Relaxed structures from a DFT study of H2O2 adsorbed on α-quartz SiO2(0001) with 9.7 geminal silanols per nm²

They can include metastable forms and reference structures, such as a clean host or a free molecule. Learned potentials proposed many of the starting structures, and made any amorphous part.

A slab (H30O86Si35), relaxed in r2SCAN+rVV10 with the first 56 atoms held:
151
Lattice="12.8783 0 0 -6.4392 11.153 0 0 0 26" pbc="T T F"
O 4.898 0.035 5
H 0.004 0.703 5.009
O 0.299 1.628 5
H 8.283 2.296 5.009
O 8.578 3.221 5
H 3.683 3.89 5.009
O 3.978 4.815 5
H -0.916 5.483 5.009
O -0.621 6.408 5
H 7.363 7.076 5.009
O 7.658 8.001 5
H 2.764 8.669 5.009
O 3.058 9.595 5
H -1.836 10.263 5.009
H 6.634 0.006 5.192
H 2.035 1.599 5.192
H 10.314 3.192 5.192
H 5.714 4.786 5.192
H 1.115 6.379 5.192
H -3.485 7.972 5.192
H 4.794 9.565 5.192
O 7.541 0.274 5.441
O 2.942 1.867 5.441
O -1.658 3.46 5.441
O 6.621 5.053 5.441
O 2.022 6.647 5.441
O -2.578 8.24 5.441
O 5.701 9.833 5.441
Si 4.106 0.968 6.098
Si -0.493 2.562 6.098
Si 7.786 4.155 6.098
Si 3.187 5.748 6.098
Si -1.413 7.341 6.098
Si 6.866 8.935 6.098
Si 2.267 10.528 6.098
O 9.677 0.513 6.697
O 5.077 2.107 6.697
O 0.478 3.7 6.697
O 8.757 5.293 6.697
O 4.157 6.887 6.697
O -0.442 8.48 6.697
O -5.042 10.073 6.697
O -0.869 1.538 7.291
O 7.41 3.131 7.291
O 2.81 4.724 7.291
O -1.789 6.317 7.291
O 6.49 7.911 7.291
O 1.891 9.504 7.291
O -2.709 11.097 7.291
Si 10.744 0.739 7.89
Si 6.144 2.333 7.89
Si 1.545 3.926 7.89
Si -3.054 5.519 7.89
Si 5.224 7.113 7.89
Si 0.625 8.706 7.89
Si -3.974 10.299 7.89
O 6.618 0.913 8.478
O 2.024 2.511 8.491
O 10.323 4.096 8.457
O 5.682 5.69 8.494
O 1.104 7.299 8.514
O -3.511 8.874 8.482
O 4.776 10.472 8.484
O 10.05 1.569 9.085
O 5.467 3.163 9.101
O 0.861 4.765 9.089
O 9.149 6.345 9.099
O 4.543 7.946 9.095
O -0.065 9.553 9.089
O -4.636 11.141 9.102
Si 1.759 1.482 9.709
Si 10.011 3.07 9.663
Si 5.409 4.657 9.706
Si 0.826 6.251 9.715
Si -3.779 7.842 9.696
Si 4.501 9.44 9.695
Si -0.092 11.046 9.701
O 8.545 3.319 10.281
O 4.918 0.144 10.408
O 0.296 1.688 10.368
O 3.954 4.84 10.383
O -0.632 6.463 10.379
O 7.638 8.031 10.357
O 3.051 9.641 10.374
O 7.501 0.128 10.808
O 2.892 1.735 10.837
O -1.754 3.282 10.813
O 6.541 4.9 10.836
O -2.638 8.088 10.816
O 5.647 9.675 10.81
O 1.956 6.451 10.857
Si 7.869 4.219 11.44
Si 4.188 1.061 11.528
Si -0.444 2.618 11.464
Si 3.244 5.743 11.522
Si -1.341 7.406 11.485
Si 6.936 8.972 11.47
Si 2.348 10.59 11.481
O 9.863 0.526 11.982
O 0.584 3.753 11.96
O 8.932 5.318 11.953
O -0.271 8.499 11.993
O -4.854 10.047 11.969
O 5.219 2.155 12.115
O 4.316 6.821 12.053
O 7.495 3.321 12.721
O 3.699 0.188 12.793
O -0.862 1.784 12.787
O 2.782 4.876 12.813
O -1.802 6.582 12.798
O 6.473 8.151 12.779
O 1.893 9.765 12.793
Si 10.77 0.877 13.277
Si 6.259 2.473 13.326
Si 1.457 4.078 13.281
Si -3.058 5.673 13.263
Si 5.251 7.234 13.31
Si 0.647 8.858 13.283
Si -3.979 10.433 13.278
O 6.989 1.179 13.97
H 1.579 1.858 14.032
O -2.322 4.422 13.98
O 6.037 6.033 14.048
O 1.397 7.614 13.994
O -3.248 9.207 14.041
O 5.078 10.772 13.975
O 1.955 2.765 14.089
O 1.463 0.157 14.242
H 6.537 0.346 14.209
H 10.151 3.553 14.168
O 0.581 5.066 14.247
H 5.707 5.125 14.241
H 0.977 6.745 14.171
H -3.643 8.323 14.186
H 4.669 9.903 14.166
H -5.922 11.065 14.206
H 8.9 1.551 14.294
O 9.853 1.76 14.3
H -0.372 4.865 14.287
H 7.932 6.373 14.26
O 8.889 6.569 14.263
H 3.372 7.963 14.287
O 4.328 8.15 14.304
H -1.238 9.577 14.266
O -0.28 9.742 14.301
O 5.564 3.45 14.422
H 4.937 3.076 15.089
H 3.023 2.489 15.386
O 4.159 0.984 15.679
O 3.767 2.34 16.022
H 3.821 0.503 16.446

A slab (H30O86Si35), relaxed in r2SCAN+rVV10 with the first 56 atoms held:
151
Lattice="12.8783 0 0 -6.4392 11.153 0 0 0 26" pbc="T T F"
O 4.898 0.035 5
H 0.004 0.703 5.009
O 0.299 1.628 5
H 8.283 2.296 5.009
O 8.578 3.221 5
H 3.683 3.89 5.009
O 3.978 4.815 5
H -0.916 5.483 5.009
O -0.621 6.408 5
H 7.363 7.076 5.009
O 7.658 8.001 5
H 2.764 8.669 5.009
O 3.058 9.595 5
H -1.836 10.263 5.009
H 6.634 0.006 5.192
H 2.035 1.599 5.192
H 10.314 3.192 5.192
H 5.714 4.786 5.192
H 1.115 6.379 5.192
H -3.485 7.972 5.192
H 4.794 9.565 5.192
O 7.541 0.274 5.441
O 2.942 1.867 5.441
O -1.658 3.46 5.441
O 6.621 5.053 5.441
O 2.022 6.647 5.441
O -2.578 8.24 5.441
O 5.701 9.833 5.441
Si 4.106 0.968 6.098
Si -0.493 2.562 6.098
Si 7.786 4.155 6.098
Si 3.187 5.748 6.098
Si -1.413 7.341 6.098
Si 6.866 8.935 6.098
Si 2.267 10.528 6.098
O 9.677 0.513 6.697
O 5.077 2.107 6.697
O 0.478 3.7 6.697
O 8.757 5.293 6.697
O 4.157 6.887 6.697
O -0.442 8.48 6.697
O -5.042 10.073 6.697
O -0.869 1.538 7.291
O 7.41 3.131 7.291
O 2.81 4.724 7.291
O -1.789 6.317 7.291
O 6.49 7.911 7.291
O 1.891 9.504 7.291
O -2.709 11.097 7.291
Si 10.744 0.739 7.89
Si 6.144 2.333 7.89
Si 1.545 3.926 7.89
Si -3.054 5.519 7.89
Si 5.224 7.113 7.89
Si 0.625 8.706 7.89
Si -3.974 10.299 7.89
O 6.614 0.913 8.484
O 2.019 2.506 8.477
O 10.303 4.104 8.491
O 5.723 5.69 8.457
O 1.082 7.283 8.493
O -3.495 8.892 8.513
O 4.769 10.467 8.482
O 10.082 1.581 9.102
O 5.451 3.163 9.086
O 0.868 4.756 9.101
O 9.14 6.358 9.089
O 4.549 7.938 9.1
O -0.056 9.539 9.094
O -4.665 11.145 9.089
Si 1.748 1.486 9.7
Si 10.038 3.075 9.708
Si 5.412 4.664 9.663
Si 0.81 6.249 9.706
Si -3.773 7.844 9.715
Si 4.5 9.436 9.696
Si -0.098 11.033 9.695
O 3.946 4.912 10.283
O 4.89 0.081 10.375
O 0.318 1.738 10.408
O 8.575 3.281 10.368
O -0.646 6.433 10.383
O 7.647 8.056 10.379
O 3.038 9.625 10.357
O 7.486 0.116 10.81
O 2.902 1.722 10.807
O -1.707 3.329 10.837
O 6.526 4.876 10.812
O 1.942 6.494 10.836
O 5.641 9.682 10.816
O -2.643 8.044 10.857
Si 3.27 5.813 11.44
Si 4.187 1.031 11.481
Si -0.411 2.655 11.528
Si 7.835 4.211 11.464
Si -1.355 7.336 11.522
Si 6.938 9 11.485
Si 2.336 10.567 11.47
O 9.864 0.489 11.969
O 5.263 2.12 11.98
O 8.865 5.345 11.96
O 4.332 6.913 11.952
O -4.87 10.093 11.992
O 0.62 3.748 12.114
O -0.283 8.415 12.052
O 2.895 4.917 12.722
O 3.731 0.208 12.794
O -0.899 1.782 12.793
O 7.417 3.379 12.786
O -1.817 6.47 12.814
O 6.476 8.177 12.798
O 1.873 9.747 12.779
Si 10.738 0.877 13.278
Si 6.169 2.472 13.277
Si 1.658 4.068 13.326
Si -3.143 5.674 13.282
Si 5.22 7.269 13.263
Si 0.651 8.829 13.309
Si -3.954 10.454 13.283
O 6.915 1.215 13.976
O 2.388 2.776 13.972
H 9.859 3.454 14.036
O 5.956 6.018 13.982
O 1.437 7.629 14.049
O -3.204 9.211 13.996
O 5.029 10.804 14.043
O 10.231 4.363 14.095
H 6.507 0.345 14.166
H 8.795 1.511 14.205
O 9.741 1.756 14.239
H 1.935 1.943 14.209
H 5.551 5.149 14.167
H 1.108 6.721 14.24
O 8.858 6.664 14.244
H -3.623 8.341 14.17
H 4.635 9.92 14.188
H 0.598 0.019 14.261
O 1.556 0.185 14.3
H 4.298 3.148 14.292
O 5.252 3.357 14.298
H 7.905 6.463 14.285
H 3.331 7.97 14.259
O 4.289 8.165 14.263
H -1.229 9.56 14.285
O -0.273 9.747 14.303
O 0.962 5.048 14.419
H 0.334 4.678 15.087
H -1.582 4.096 15.394
O -0.437 2.595 15.666
O -0.834 3.946 16.025
H -0.733 2.11 16.448

A slab (H30O86Si35), relaxed in r2SCAN+rVV10 with the first 56 atoms held:
151
Lattice="12.8783 0 0 -6.4392 11.153 0 0 0 26" pbc="T T F"
O 4.898 0.035 5
H 0.004 0.703 5.009
O 0.299 1.628 5
H 8.283 2.296 5.009
O 8.578 3.221 5
H 3.683 3.89 5.009
O 3.978 4.815 5
H -0.916 5.483 5.009
O -0.621 6.408 5
H 7.363 7.076 5.009
O 7.658 8.001 5
H 2.764 8.669 5.009
O 3.058 9.595 5
H -1.836 10.263 5.009
H 6.634 0.006 5.192
H 2.035 1.599 5.192
H 10.314 3.192 5.192
H 5.714 4.786 5.192
H 1.115 6.379 5.192
H -3.485 7.972 5.192
H 4.794 9.565 5.192
O 7.541 0.274 5.441
O 2.942 1.867 5.441
O -1.658 3.46 5.441
O 6.621 5.053 5.441
O 2.022 6.647 5.441
O -2.578 8.24 5.441
O 5.701 9.833 5.441
Si 4.106 0.968 6.098
Si -0.493 2.562 6.098
Si 7.786 4.155 6.098
Si 3.187 5.748 6.098
Si -1.413 7.341 6.098
Si 6.866 8.935 6.098
Si 2.267 10.528 6.098
O 9.677 0.513 6.697
O 5.077 2.107 6.697
O 0.478 3.7 6.697
O 8.757 5.293 6.697
O 4.157 6.887 6.697
O -0.442 8.48 6.697
O -5.042 10.073 6.697
O -0.869 1.538 7.291
O 7.41 3.131 7.291
O 2.81 4.724 7.291
O -1.789 6.317 7.291
O 6.49 7.911 7.291
O 1.891 9.504 7.291
O -2.709 11.097 7.291
Si 10.744 0.739 7.89
Si 6.144 2.333 7.89
Si 1.545 3.926 7.89
Si -3.054 5.519 7.89
Si 5.224 7.113 7.89
Si 0.625 8.706 7.89
Si -3.974 10.299 7.89
O 6.619 0.913 8.477
O 2.024 2.511 8.49
O 10.324 4.096 8.457
O 5.681 5.69 8.493
O 1.104 7.299 8.514
O -3.511 8.874 8.482
O 4.776 10.472 8.484
O 10.05 1.569 9.085
O 5.468 3.163 9.101
O 0.861 4.765 9.089
O 9.149 6.344 9.1
O 4.543 7.946 9.095
O -0.065 9.553 9.089
O -4.635 11.14 9.102
Si 1.759 1.482 9.708
Si 10.012 3.07 9.662
Si 5.409 4.656 9.706
Si 0.826 6.251 9.715
Si -3.779 7.842 9.696
Si 4.501 9.44 9.695
Si -0.091 11.046 9.7
O 8.546 3.319 10.281
O 4.918 0.145 10.407
O 0.296 1.687 10.369
O 3.954 4.84 10.383
O -0.632 6.463 10.379
O 7.637 8.03 10.357
O 3.051 9.641 10.375
O 7.502 0.129 10.807
O 2.893 1.736 10.836
O -1.754 3.283 10.812
O 6.542 4.901 10.835
O -2.639 8.088 10.815
O 5.647 9.675 10.81
O 1.956 6.451 10.856
Si 7.87 4.22 11.439
Si 4.189 1.062 11.527
Si -0.444 2.618 11.464
Si 3.244 5.743 11.523
Si -1.341 7.407 11.485
Si 6.936 8.972 11.47
Si 2.348 10.591 11.481
O 9.863 0.527 11.981
O 0.585 3.753 11.959
O 8.932 5.319 11.952
O -0.271 8.501 11.992
O -4.853 10.046 11.968
O 5.22 2.155 12.114
O 4.316 6.821 12.054
O 7.495 3.323 12.721
O 3.7 0.188 12.791
O -0.862 1.786 12.787
O 2.782 4.876 12.814
O -1.802 6.584 12.797
O 6.473 8.152 12.779
O 1.891 9.767 12.793
Si 10.769 0.878 13.277
Si 6.259 2.474 13.325
Si 1.455 4.08 13.281
Si -3.058 5.675 13.262
Si 5.251 7.235 13.31
Si 0.645 8.86 13.283
Si -3.979 10.436 13.278
O 6.989 1.182 13.971
H 1.577 1.859 14.034
O -2.323 4.425 13.981
O 1.394 7.618 13.996
O -3.248 9.211 14.043
O 5.077 10.774 13.974
O 1.951 2.768 14.091
O 6.036 6.035 14.051
O 1.461 0.161 14.238
H 6.536 0.348 14.205
H 10.15 3.555 14.167
O 0.578 5.069 14.244
H 5.707 5.126 14.241
H 0.975 6.748 14.17
H -3.642 8.327 14.188
H 4.669 9.905 14.166
H -5.924 11.068 14.202
H 8.898 1.554 14.293
O 9.851 1.762 14.299
H -0.374 4.868 14.285
H 7.932 6.376 14.26
O 8.889 6.572 14.263
H 3.371 7.967 14.285
O 4.327 8.153 14.304
H -1.243 9.58 14.259
O -0.285 9.745 14.299
O 5.564 3.454 14.419
H 4.935 3.081 15.085
H 3.019 2.497 15.385
O 4.16 0.992 15.649
O 3.767 2.343 16.016
H 3.885 0.51 16.44
